Relaxed structures from a DFT study of S substituting for Ru at the coincidence interface of RuAl(110) with Ta-terminated WC-type TaN(0001)

They can include metastable forms and reference structures, such as a clean host or a free molecule. Learned potentials proposed many of the starting structures, and made any amorphous part.

A periodic cell (Al72N60Ru71STa80), relaxed in r2SCAN with the first 64 atoms held:
284
Lattice="5.9655 8.4365 0 -11.931 8.4365 0 0.6049 -0.4314 24.0188" pbc="T T T"
Ru -0.198 3.877 0.05
Ru 2.674 3.873 0.046
Ru -9.371 7.977 0.029
Ru 2.785 8.096 0.05
Ru 5.657 8.091 0.046
Ru -6.388 12.195 0.029
Ru -3.021 3.96 0.136
Ru -6.536 7.944 0.085
Ru -0.039 8.178 0.136
Ru -3.553 12.163 0.085
Al -7.869 5.762 0.229
Al -4.887 9.981 0.229
Al 1.196 1.733 0.281
Al -4.742 5.963 0.293
Al 4.179 5.951 0.281
Al -1.648 6.105 0.28
Al -1.759 10.181 0.293
Al 1.334 10.323 0.28
Al -1.744 1.773 0.514
Al 1.239 5.992 0.514
Al -7.832 10.123 0.498
Al -4.849 14.341 0.498
N -7.121 5.087 20.329
N -4.138 9.305 20.329
N 0.288 2.91 20.411
N 2.993 4.179 20.408
N -2.124 4.574 20.388
N 0.577 5.854 20.417
N -4.454 6.329 20.361
N -9.497 6.762 20.38
N 3.271 7.128 20.411
N -1.829 7.568 20.38
N -6.803 8.029 20.374
N 5.976 8.397 20.408
N 0.858 8.792 20.388
N -9.223 9.69 20.395
N 3.56 10.072 20.417
N -1.472 10.547 20.361
N -6.514 10.981 20.38
N 1.154 11.786 20.38
N -3.82 12.247 20.374
N -6.24 13.908 20.395
Ta -5.48 4.962 21.841
Ta -7.744 6.663 21.811
Ta -5.074 7.925 21.828
Ta -2.498 9.18 21.841
Ta -4.761 10.881 21.811
Ta -2.091 12.143 21.828
Ta -0.699 1.495 21.908
Ta 2.005 2.802 21.868
Ta -3.192 3.158 21.86
Ta -0.463 4.375 21.855
Ta 2.284 5.713 21.908
Ta -2.798 6.119 21.855
Ta 4.987 7.02 21.868
Ta -0.21 7.376 21.86
Ta -10.173 8.265 21.854
Ta 2.52 8.593 21.855
Ta -7.499 9.578 21.879
Ta 0.185 10.337 21.855
Ta -7.19 12.484 21.854
Ta -4.517 13.796 21.879
Ru -2.602 7.623 24.012
Ru 0.381 11.841 24.012
Al -4.741 3.882 2.286
Al -1.757 3.865 2.341
Al 1.217 3.877 2.334
Ru -6.282 5.935 2.285
Ru -3.249 5.981 2.317
Al -10.755 8.018 2.345
Al -4.782 8.026 2.269
Al -1.753 8.102 2.287
Ru -6.26 10.119 2.337
Ru -3.295 10.149 2.281
Ru -0.258 10.194 2.32
Al -7.775 12.236 2.317
Al -4.812 12.249 2.337
Al -1.788 12.243 2.261
Ru -3.275 14.346 2.339
Ru -0.25 1.734 2.405
Ru -0.294 5.99 2.377
Ru 2.74 5.959 2.41
Al -7.814 8.036 2.373
Al 1.262 8.077 2.393
Al 4.194 8.094 2.369
Ru -9.307 10.16 2.389
Ru 2.69 10.196 2.386
Ru -6.322 14.381 2.393
Ru -3.28 3.849 4.447
Ru 2.695 3.842 4.444
Ru -0.361 3.852 4.376
Al -4.767 5.949 4.435
Ru -6.25 8.05 4.425
Ru -3.274 8.06 4.405
Al -1.778 10.162 4.434
Ru -6.243 12.269 4.383
Ru -3.25 12.262 4.398
Ru -0.286 12.274 4.41
Al -1.796 1.712 4.513
Al 1.183 1.734 4.525
Al -7.746 5.948 4.454
Al -1.798 5.975 4.498
Al 1.193 5.954 4.499
Al 4.176 5.953 4.55
Ru 2.686 8.04 4.505
Ru 5.677 8.049 4.476
Ru -9.254 8.076 4.464
Ru -0.285 8.069 4.452
Al -7.746 10.16 4.473
Al -4.76 10.156 4.45
Al 1.205 10.17 4.507
Al -4.755 14.382 4.473
Al 0.998 3.845 6.307
Al -7.617 12.278 6.421
Al -4.756 8.045 6.528
Al -7.758 8.075 6.512
Al -1.791 8.055 6.541
Ru -3.274 10.151 6.549
Al -4.733 12.269 6.45
Al -1.779 12.26 6.536
Ru -0.306 1.724 6.621
Al -4.766 3.827 6.554
Al -1.788 3.85 6.579
Ru -6.264 5.936 6.556
Ru -3.283 5.934 6.59
Ru -0.293 5.976 6.625
Al 4.16 8.034 6.578
Al -10.705 8.068 6.567
Al 1.21 8.06 6.616
Ru -6.249 10.173 6.588
Ru -0.295 10.155 6.588
Ru 2.697 10.175 6.633
Ru -9.254 10.3 6.646
Ru -6.234 14.371 6.614
Ru -3.259 14.382 6.571
Ru 2.651 5.829 6.691
S 2.378 3.855 8.15
Al -4.816 5.903 8.649
Ru -6.286 8.017 8.625
Al -1.862 10.158 8.641
Ru -6.184 12.269 8.609
Ru -3.344 12.264 8.638
Al 1.219 1.633 8.698
Ru -3.247 3.835 8.736
Ru -0.116 3.869 8.676
Al -7.757 5.902 8.676
Al -1.766 5.919 8.747
Al 4.281 6.017 8.699
Ru -3.263 7.997 8.674
Ru -9.178 8.073 8.665
Ru -0.334 8.098 8.745
Ru 5.681 8.083 8.675
Al -7.668 10.123 8.709
Al -4.757 10.097 8.683
Al 1.208 10.15 8.748
Ru -0.285 12.224 8.682
Al -4.722 14.433 8.7
Al -1.743 1.778 8.764
Al 1.161 6.124 8.803
Ru 2.73 8.082 8.75
Al -7.798 12.318 10.445
Al -4.821 8.009 10.521
Al -1.861 12.242 10.517
Al -10.704 8.065 10.558
Al -1.721 3.862 10.726
Al -7.681 8.029 10.746
Al -4.855 3.65 10.783
Al 1.39 4.01 10.808
Al -1.885 7.867 10.795
Al 1.198 8.124 10.757
Al 4.36 8.241 10.79
Al -4.76 12.281 10.757
Ru -0.006 1.88 10.916
Ru -3.531 5.835 10.928
Ru -0.58 10.077 10.933
Ru -6.365 5.847 10.989
Ru -0.186 5.937 11.032
Ru 2.948 6.122 10.961
Ru -9.112 10.133 11.045
Ru -3.399 10.081 10.992
Ru -6.273 10.214 10.973
Ru 2.789 10.167 11.046
Ru -6.183 14.393 10.98
Ru -3.274 14.42 10.983
Ta -7.269 12.466 13.128
Ta -0.79 1.468 13.223
Ta 1.921 2.689 13.226
Ta -3.083 3.267 13.209
Ta -0.407 4.428 13.21
Ta -5.352 4.968 13.222
Ta 2.185 5.696 13.231
Ta -2.68 6.228 13.21
Ta -7.787 6.589 13.186
Ta 4.91 6.909 13.212
Ta -0.104 7.483 13.216
Ta -5.11 7.896 13.152
Ta -10.251 8.25 13.17
Ta 2.576 8.658 13.216
Ta -2.371 9.191 13.223
Ta -7.536 9.552 13.185
Ta 0.304 10.442 13.208
Ta -4.806 10.809 13.183
Ta -2.126 12.114 13.153
Ta -4.564 13.78 13.18
N -7.106 5.079 14.649
N -6.833 8.01 14.646
N -4.125 9.299 14.648
N -6.55 10.94 14.636
N -3.851 12.232 14.639
N -6.274 13.881 14.646
N -3.566 15.156 14.645
N 0.263 2.884 14.687
N -4.731 3.39 14.711
N 2.968 4.167 14.656
N -2.066 4.629 14.694
N 0.556 5.87 14.691
N -4.413 6.34 14.655
N 3.247 7.102 14.687
N -1.75 7.61 14.712
N 5.949 8.389 14.663
N 0.918 8.848 14.697
N -9.254 9.666 14.657
N 3.544 10.089 14.688
N -1.429 10.559 14.656
Ta -0.705 1.502 16.104
Ta 1.982 2.776 16.094
Ta -3.069 3.217 16.103
Ta -0.398 4.462 16.105
Ta -5.441 4.926 16.087
Ta 2.279 5.72 16.105
Ta -2.76 6.183 16.095
Ta -7.834 6.607 16.068
Ta 4.964 6.992 16.09
Ta -0.087 7.435 16.105
Ta -5.142 7.881 16.057
Ta -10.242 8.264 16.071
Ta 2.586 8.68 16.106
Ta -2.459 9.145 16.088
Ta -7.546 9.545 16.073
Ta 0.223 10.402 16.095
Ta -4.853 10.827 16.065
Ta -2.159 12.099 16.056
Ta -7.259 12.482 16.06
Ta -4.564 13.762 16.071
N 0.295 2.911 17.545
N 2.988 4.185 17.535
N -2.083 4.614 17.54
N -7.14 5.061 17.505
N 0.598 5.868 17.546
N -4.456 6.329 17.516
N 3.278 7.129 17.545
N -1.778 7.58 17.533
N -6.837 8.017 17.508
N 5.969 8.403 17.537
N 0.9 8.832 17.54
N -4.158 9.28 17.505
N -9.236 9.676 17.525
N 3.581 10.086 17.546
N -1.473 10.548 17.516
N -6.551 10.956 17.511
N 1.205 11.798 17.532
N -3.855 12.235 17.507
N -6.253 13.894 17.522
N -3.568 15.173 17.514
Ta -7.831 6.616 18.941
Ta -5.144 7.881 18.943
Ta -4.848 10.834 18.94
Ta -2.162 12.099 18.943
Ta -0.701 1.506 18.998
Ta 1.993 2.781 18.978
Ta -3.088 3.194 18.979
Ta -0.405 4.46 18.984
Ta -5.451 4.919 18.954
Ta 2.282 5.724 18.998
Ta -2.779 6.163 18.967
Ta 4.975 6.999 18.977
Ta -0.105 7.413 18.979
Ta -10.228 8.283 18.967
Ta 2.578 8.678 18.984
Ta -2.468 9.138 18.954
Ta -7.534 9.562 18.969
Ta 0.203 10.381 18.967
Ta -7.245 12.501 18.964
Ta -4.551 13.78 18.968

A slab (Al72N60Ru71STa80), relaxed in r2SCAN with the first 64 atoms held:
284
Lattice="5.9655 8.4365 0 -11.931 8.4365 0 0 0 34.61" pbc="T T F"
N -7.121 5.087 13.635
N -4.138 9.305 13.635
N 0.288 2.91 13.717
N -2.124 4.574 13.695
N 0.577 5.854 13.723
N -4.454 6.329 13.667
N -9.497 6.762 13.686
N 3.271 7.128 13.717
N -1.829 7.568 13.686
N -6.803 8.029 13.68
N 0.858 8.792 13.695
N -9.223 9.69 13.701
N 3.56 10.072 13.723
N -1.472 10.547 13.667
N -6.514 10.981 13.686
N 1.154 11.786 13.686
N -3.82 12.247 13.68
N -8.938 12.615 13.714
N -6.24 13.908 13.701
N -5.955 16.833 13.714
Ta -5.48 4.962 15.148
Ta -7.744 6.663 15.117
Ta -5.074 7.925 15.134
Ta -2.498 9.18 15.148
Ta -4.761 10.881 15.117
Ta -2.091 12.143 15.134
Ta -0.699 1.495 15.214
Ta -3.192 3.158 15.166
Ta -0.463 4.375 15.161
Ta 2.284 5.713 15.214
Ta -2.798 6.119 15.161
Ta -0.21 7.376 15.166
Ta -10.173 8.265 15.16
Ta 2.52 8.593 15.161
Ta -7.499 9.578 15.185
Ta 0.185 10.337 15.161
Ta -9.926 11.238 15.174
Ta -7.19 12.484 15.16
Ta -4.517 13.796 15.185
Ta -6.944 15.456 15.174
Ru -2.602 7.623 17.318
Ru 0.381 11.841 17.318
Ru 0.407 3.446 17.375
Ru -8.766 7.546 17.354
Ru -5.931 7.513 17.41
Ru 3.39 7.664 17.375
Ru -2.948 11.731 17.41
Ru -5.783 11.764 17.354
Ru -8.652 11.877 17.371
Ru -5.669 16.095 17.371
Ru -2.416 3.528 17.461
Ru 0.566 7.746 17.461
Al -7.264 5.331 17.554
Al -4.137 5.532 17.618
Al -1.043 5.674 17.604
Al -4.282 9.549 17.554
Al -10.13 9.738 17.606
Al -1.155 9.75 17.618
Al 1.939 9.892 17.604
Al -7.148 13.956 17.606
Al -1.139 1.342 17.839
Al 1.844 5.56 17.839
Al -7.227 9.692 17.823
Al -4.244 13.91 17.823
S -4.486 6.279 4.755
Ta -0.685 1.528 6.523
Ta -3.06 3.176 6.519
Ta -0.379 4.473 6.526
Ta -5.495 4.848 6.479
Ta 2.301 5.745 6.526
Ta -2.724 6.153 6.486
Ta -7.883 6.596 6.507
Ta -0.085 7.418 6.52
Ta -5.187 7.902 6.478
Ta -10.234 8.286 6.516
Ta 2.594 8.689 6.52
Ta -2.463 9.136 6.511
Ta -7.555 9.557 6.515
Ta 0.202 10.365 6.513
Ta -4.875 10.815 6.508
Ta -9.932 11.237 6.52
Ta -2.191 12.063 6.505
Ta -7.253 12.507 6.52
Ta -4.572 13.765 6.509
Ta -6.953 15.451 6.523
N -4.467 6.305 7.922
N 0.307 2.928 7.994
N -2.073 4.608 7.983
N 0.608 5.879 7.993
N 3.289 7.148 7.994
N -1.773 7.57 7.977
N -6.859 8.007 7.971
N 0.904 8.828 7.986
N -4.168 9.272 7.969
N -9.242 9.689 7.987
N 3.585 10.102 7.988
N -1.488 10.517 7.973
N -6.557 10.958 7.981
N 1.199 11.774 7.976
N -3.873 12.221 7.974
N -8.941 12.638 7.994
N -1.195 13.476 7.968
N -6.257 13.907 7.987
N -3.567 15.172 7.976
N -5.958 16.856 7.991
Ta -0.689 1.526 9.402
Ta -3.076 3.211 9.389
Ta -0.39 4.475 9.4
Ta -5.458 4.902 9.363
Ta 2.295 5.744 9.404
Ta -2.775 6.164 9.37
Ta -7.839 6.599 9.373
Ta -0.091 7.425 9.394
Ta -5.158 7.861 9.361
Ta -10.231 8.284 9.393
Ta 2.591 8.693 9.398
Ta -2.477 9.119 9.375
Ta -7.544 9.553 9.387
Ta 0.207 10.381 9.385
Ta -4.861 10.819 9.378
Ta -9.935 11.232 9.399
Ta -2.176 12.079 9.375
Ta -7.249 12.503 9.394
Ta -4.562 13.77 9.386
Ta -6.951 15.451 9.399
N 0.3 2.922 10.848
N -2.088 4.61 10.833
N -7.142 5.054 10.809
N 0.601 5.873 10.846
N -4.463 6.312 10.807
N 3.283 7.141 10.849
N -1.786 7.567 10.825
N -6.843 8.013 10.818
N 0.897 8.827 10.835
N -4.162 9.271 10.811
N -9.232 9.688 10.839
N 3.583 10.092 10.844
N -1.481 10.529 10.818
N -6.551 10.958 10.83
N 1.198 11.788 10.823
N -3.862 12.232 10.82
N -8.942 12.636 10.848
N -6.248 13.908 10.839
N -3.567 15.175 10.827
N -5.959 16.855 10.846
Ta -7.83 6.614 12.249
Ta -5.145 7.875 12.247
Ta -0.7 1.512 12.304
Ta -3.09 3.195 12.277
Ta -0.406 4.463 12.287
Ta -5.453 4.913 12.252
Ta 2.282 5.73 12.305
Ta -2.783 6.158 12.264
Ta -0.108 7.412 12.278
Ta -10.226 8.287 12.278
Ta 2.577 8.681 12.287
Ta -2.471 9.13 12.256
Ta -7.533 9.563 12.281
Ta 0.201 10.377 12.268
Ta -4.848 10.832 12.251
Ta -9.938 11.225 12.287
Ta -2.162 12.094 12.251
Ta -7.244 12.506 12.279
Ta -4.55 13.782 12.281
Ta -6.954 15.443 12.287
Al -4.135 3.452 19.612
Ru -5.679 5.506 19.609
Ru -2.641 5.547 19.636
Al -4.174 7.596 19.602
Al -1.155 7.671 19.611
Ru -2.697 9.725 19.606
Ru 0.341 9.766 19.638
Al -1.193 11.814 19.603
Ru 0.362 1.302 19.729
Al -1.115 3.432 19.718
Al 1.817 3.443 19.68
Ru 3.346 5.522 19.731
Ru 0.318 5.558 19.705
Al -10.143 7.588 19.669
Al -7.211 7.598 19.698
Al 1.869 7.651 19.717
Al 4.799 7.662 19.681
Ru -8.697 9.729 19.714
Ru -5.661 9.685 19.665
Ru 3.3 9.777 19.702
Al -7.16 11.805 19.669
Al -4.229 11.817 19.698
Ru -5.716 13.948 19.715
Ru -2.678 13.902 19.666
Ru -2.666 7.635 21.742
Al -1.183 9.742 21.745
Ru 0.319 11.852 21.743
Al -1.168 1.316 21.815
Ru -2.672 3.421 21.775
Ru 0.326 3.428 21.805
Al -7.147 5.503 21.773
Al -4.154 5.524 21.751
Al -1.195 5.53 21.807
Al 1.823 5.536 21.812
Ru -8.651 7.609 21.788
Ru -5.653 7.613 21.764
Ru 0.308 7.639 21.773
Ru 3.309 7.649 21.806
Al -7.152 9.719 21.791
Al -4.157 9.723 21.776
Al 1.801 9.75 21.802
Ru -8.633 11.843 21.794
Ru -5.669 11.829 21.787
Ru -2.673 11.829 21.765
Al -4.17 13.935 21.792
Ru -5.65 16.06 21.792
Al -10.13 9.737 21.851
Al -7.146 13.958 21.854
Ru 0.308 1.306 23.925
Al -4.162 3.414 23.882
Al -1.186 3.423 23.9
Al 1.813 3.409 23.906
Ru -5.651 5.518 23.876
Ru -2.678 5.521 23.924
Ru 0.319 5.526 23.9
Ru 3.298 5.522 23.931
Al -10.132 7.627 23.901
Al -7.146 7.619 23.88
Al -4.152 7.624 23.872
Al -1.189 7.624 23.881
Al 1.804 7.638 23.891
Al 4.796 7.63 23.905
Ru -8.628 9.731 23.918
Ru -5.653 9.728 23.893
Ru -2.666 9.738 23.886
Ru 0.302 9.739 23.889
Ru 3.299 9.744 23.913
Al -7.144 11.841 23.901
Al -4.164 11.835 23.88
Al -1.176 11.846 23.864
Ru -5.646 13.949 23.927
Ru -2.678 13.948 23.898
Al -1.168 1.298 26.023
Ru -2.67 3.42 26.042
Ru 0.316 3.418 25.991
Al -7.15 5.514 25.978
Al -4.182 5.517 25.99
Al -1.164 5.52 25.996
Al 1.806 5.522 26.007
Ru -8.635 7.623 25.988
Ru -5.654 7.618 25.972
Ru -2.676 7.623 26.027
Ru 0.308 7.625 25.981
Ru 3.299 7.633 25.991
Al -10.123 9.738 26.016
Al -7.139 9.733 26.006
Al -4.175 9.738 25.995
Al -1.17 9.741 26.002
Al 1.789 9.733 26.007
Ru -8.63 11.846 26
Ru -5.653 11.842 25.992
Ru -2.673 11.839 25.972
Ru 0.31 11.851 25.972
Al -7.14 13.957 26.038
Al -4.157 13.95 26.027
Ru -5.647 16.064 26.003
Al -4.233 7.66 28.05
Ru 0.332 1.27 28.116
Al -4.22 3.371 28.055
Al -1.11 3.363 28.063
Al 1.809 3.384 28.078
Ru -5.694 5.507 28.062
Ru 0.344 5.525 28.078
Ru 3.275 5.52 28.114
Al -10.108 7.606 28.085
Al -7.143 7.649 28.064
Al 4.779 7.618 28.085
Al -1.135 7.655 28.055
Al 1.816 7.658 28.07
Ru -8.629 9.733 28.105
Ru -2.685 9.701 28.082
Ru 0.308 9.732 28.11
Ru -5.664 9.759 28.101
Ru 3.302 9.764 28.097
Al -4.147 11.85 28.072
Al -1.197 11.803 28.059
Al -7.15 11.864 28.087
Ru -2.641 13.946 28.099
Ru -5.645 13.951 28.122

A slab (Al72N60Ru71STa80), relaxed in r2SCAN with the first 64 atoms held:
284
Lattice="5.9655 8.4365 0 -11.931 8.4365 0 0 0 34.61" pbc="T T F"
N -7.121 5.087 13.635
N -4.138 9.305 13.635
N 0.288 2.91 13.717
N -2.124 4.574 13.695
N 0.577 5.854 13.723
N -4.454 6.329 13.667
N -9.497 6.762 13.686
N 3.271 7.128 13.717
N -1.829 7.568 13.686
N -6.803 8.029 13.68
N 0.858 8.792 13.695
N -9.223 9.69 13.701
N 3.56 10.072 13.723
N -1.472 10.547 13.667
N -6.514 10.981 13.686
N 1.154 11.786 13.686
N -3.82 12.247 13.68
N -8.938 12.615 13.714
N -6.24 13.908 13.701
N -5.955 16.833 13.714
Ta -5.48 4.962 15.148
Ta -7.744 6.663 15.117
Ta -5.074 7.925 15.134
Ta -2.498 9.18 15.148
Ta -4.761 10.881 15.117
Ta -2.091 12.143 15.134
Ta -0.699 1.495 15.214
Ta -3.192 3.158 15.166
Ta -0.463 4.375 15.161
Ta 2.284 5.713 15.214
Ta -2.798 6.119 15.161
Ta -0.21 7.376 15.166
Ta -10.173 8.265 15.16
Ta 2.52 8.593 15.161
Ta -7.499 9.578 15.185
Ta 0.185 10.337 15.161
Ta -9.926 11.238 15.174
Ta -7.19 12.484 15.16
Ta -4.517 13.796 15.185
Ta -6.944 15.456 15.174
Ru -2.602 7.623 17.318
Ru 0.381 11.841 17.318
Ru 0.407 3.446 17.375
Ru -8.766 7.546 17.354
Ru -5.931 7.513 17.41
Ru 3.39 7.664 17.375
Ru -2.948 11.731 17.41
Ru -5.783 11.764 17.354
Ru -8.652 11.877 17.371
Ru -5.669 16.095 17.371
Ru -2.416 3.528 17.461
Ru 0.566 7.746 17.461
Al -7.264 5.331 17.554
Al -4.137 5.532 17.618
Al -1.043 5.674 17.604
Al -4.282 9.549 17.554
Al -10.13 9.738 17.606
Al -1.155 9.75 17.618
Al 1.939 9.892 17.604
Al -7.148 13.956 17.606
Al -1.139 1.342 17.839
Al 1.844 5.56 17.839
Al -7.227 9.692 17.823
Al -4.244 13.91 17.823
Ta -0.691 1.522 6.522
Ta -3.074 3.207 6.514
Ta -0.391 4.473 6.52
Ta -5.459 4.899 6.502
Ta 2.291 5.741 6.522
Ta -2.775 6.161 6.508
Ta -7.848 6.593 6.503
Ta -0.091 7.425 6.514
Ta -5.162 7.855 6.5
Ta -10.237 8.278 6.515
Ta 2.591 8.691 6.52
Ta -2.476 9.117 6.502
Ta -7.552 9.546 6.509
Ta 0.208 10.379 6.508
Ta -4.865 10.811 6.503
Ta -9.939 11.228 6.521
Ta -2.179 12.074 6.5
Ta -7.254 12.497 6.515
Ta -4.569 13.764 6.509
Ta -6.956 15.446 6.521
N 0.303 2.928 7.991
N -2.081 4.613 7.983
N 0.602 5.879 7.989
N -4.464 6.308 7.97
N 3.286 7.146 7.991
N -1.781 7.569 7.976
N -6.851 8.002 7.971
N 0.902 8.832 7.983
N -4.166 9.265 7.968
N -9.24 9.685 7.984
N 3.585 10.097 7.989
N -1.481 10.527 7.97
N -6.555 10.953 7.977
N 1.202 11.788 7.976
N -3.868 12.22 7.971
N -8.944 12.634 7.989
N -1.183 13.483 7.968
N -6.258 13.903 7.984
N -3.572 15.171 7.977
N -5.961 16.852 7.989
Ta -0.691 1.524 9.401
Ta -3.075 3.209 9.39
Ta -0.392 4.474 9.397
Ta -5.456 4.905 9.374
Ta 2.292 5.742 9.401
Ta -2.774 6.166 9.381
Ta -7.841 6.6 9.374
Ta -0.092 7.428 9.39
Ta -5.157 7.863 9.372
Ta -10.232 8.282 9.391
Ta 2.591 8.692 9.397
Ta -2.473 9.124 9.374
Ta -7.545 9.551 9.384
Ta 0.209 10.384 9.381
Ta -4.859 10.818 9.374
Ta -9.936 11.23 9.397
Ta -2.174 12.081 9.372
Ta -7.249 12.5 9.391
Ta -4.562 13.769 9.384
Ta -6.953 15.448 9.397
N 0.299 2.922 10.847
N -2.087 4.61 10.835
N -7.143 5.055 10.812
N 0.6 5.873 10.844
N -4.462 6.313 10.817
N 3.282 7.14 10.847
N -1.784 7.57 10.825
N -6.844 8.014 10.819
N 0.896 8.828 10.835
N -4.16 9.273 10.812
N -9.232 9.688 10.838
N 3.583 10.091 10.844
N -1.479 10.532 10.817
N -6.551 10.957 10.828
N 1.199 11.788 10.825
N -3.861 12.232 10.819
N -8.943 12.635 10.845
N -6.249 13.906 10.838
N -3.568 15.175 10.828
N -5.96 16.853 10.845
Ta -7.831 6.614 12.25
Ta -4.848 10.832 12.25
Ta -0.7 1.511 12.303
Ta -3.09 3.194 12.278
Ta -0.406 4.463 12.286
Ta -5.453 4.913 12.256
Ta 2.282 5.729 12.303
Ta -2.782 6.159 12.267
Ta -0.107 7.413 12.278
Ta -5.145 7.876 12.25
Ta -10.227 8.287 12.277
Ta 2.577 8.681 12.286
Ta -2.47 9.131 12.256
Ta -7.533 9.563 12.28
Ta 0.201 10.377 12.267
Ta -9.938 11.224 12.286
Ta -2.162 12.094 12.25
Ta -7.244 12.505 12.277
Ta -4.55 13.781 12.28
Ta -6.955 15.442 12.286
Al -4.136 3.451 19.611
Ru -5.679 5.505 19.606
Ru -2.641 5.546 19.634
Al -4.175 7.595 19.602
Al -1.156 7.67 19.613
Ru -2.697 9.724 19.607
Ru 0.341 9.765 19.637
Al -1.194 11.813 19.604
Ru 0.362 1.302 19.729
Al -1.116 3.431 19.718
Al 1.817 3.442 19.678
Ru 3.345 5.521 19.732
Ru 0.317 5.559 19.704
Al -10.142 7.586 19.669
Al -7.211 7.598 19.699
Al 1.87 7.65 19.717
Al 4.798 7.662 19.679
Ru -8.698 9.728 19.713
Ru -5.66 9.683 19.664
Ru 3.3 9.776 19.702
Al -7.161 11.802 19.669
Al -4.228 11.816 19.7
Ru -5.719 13.946 19.712
Ru -2.678 13.901 19.664
Al -4.157 5.523 21.744
Ru -2.669 7.634 21.744
Al -1.182 9.74 21.748
Ru 0.319 11.85 21.744
Al -1.169 1.317 21.812
Ru -2.676 3.42 21.775
Ru 0.328 3.428 21.803
Al -7.143 5.5 21.767
Al -1.191 5.53 21.802
Al 1.821 5.537 21.813
Ru -8.65 7.606 21.79
Ru -5.653 7.612 21.766
Ru 0.309 7.641 21.773
Ru 3.31 7.648 21.806
Al -7.154 9.716 21.791
Al -4.157 9.721 21.78
Al 1.798 9.749 21.803
Ru -8.635 11.842 21.794
Ru -5.672 11.822 21.786
Ru -2.671 11.827 21.768
Al -4.183 13.931 21.776
Ru -5.651 16.06 21.791
Al -10.126 9.735 21.852
Al -7.147 13.955 21.853
Ru 0.306 1.306 23.92
Al -4.173 3.417 23.893
Al -1.183 3.424 23.89
Al 1.817 3.407 23.906
Ru -5.645 5.519 23.868
Ru -2.671 5.522 23.904
Ru 0.32 5.526 23.903
Ru 3.295 5.522 23.931
Al -10.137 7.631 23.9
Al -7.138 7.611 23.893
Al -4.157 7.623 23.885
Al -1.184 7.627 23.876
Al 1.803 7.642 23.89
Al 4.798 7.629 23.905
Ru -8.622 9.727 23.922
Ru -5.658 9.714 23.897
Ru -2.659 9.738 23.89
Ru 0.306 9.75 23.897
Ru 3.298 9.745 23.911
Al -7.144 11.839 23.901
Al -4.173 11.824 23.878
Al -1.162 11.851 23.879
Ru -5.648 13.947 23.923
Ru -2.701 13.944 23.863
Al -7.226 5.515 25.884
Al -1.165 1.292 26.02
Ru -2.664 3.42 26.032
Ru 0.309 3.42 25.983
Al -4.154 5.521 25.954
Al -1.178 5.524 25.994
Al 1.805 5.519 26.014
Ru -8.64 7.639 25.983
Ru -5.642 7.561 26.043
Ru -2.661 7.628 26.03
Ru 0.309 7.628 25.978
Ru 3.298 7.632 25.986
Al -10.133 9.741 26.009
Al -7.118 9.724 26.019
Al -4.192 9.725 25.981
Al 1.788 9.743 26.004
Al -1.144 9.757 26.012
Ru -8.627 11.84 26.002
Ru -5.652 11.844 25.991
Ru -2.679 11.822 25.962
Al -7.145 13.955 26.034
Al -4.15 13.95 26.019
Ru -5.646 16.059 26.004
Ru 0.326 11.909 26.054
Ru 0.336 1.268 28.112
Al -1.113 3.348 28.058
Al 1.793 3.401 28.073
Al -4.121 3.462 28.146
Ru -5.888 5.476 28.081
Ru 0.319 5.529 28.075
Ru 3.281 5.511 28.118
Al -4.161 7.542 28.139
Al -10.101 7.603 28.093
Al 1.819 7.644 28.06
Al 4.773 7.624 28.084
Al -7.175 7.717 28.074
Al -1.11 7.708 28.066
Ru -5.61 9.732 28.114
Ru -2.735 9.662 28.066
Ru -8.65 9.758 28.099
Ru 0.364 9.767 28.121
Ru 3.29 9.776 28.093
Al -1.256 11.715 28.077
Al -7.128 11.845 28.091
Al -4.144 11.871 28.067
Ru -2.609 13.949 28.105
Ru -5.645 13.959 28.105
S -4.081 5.526 29.477
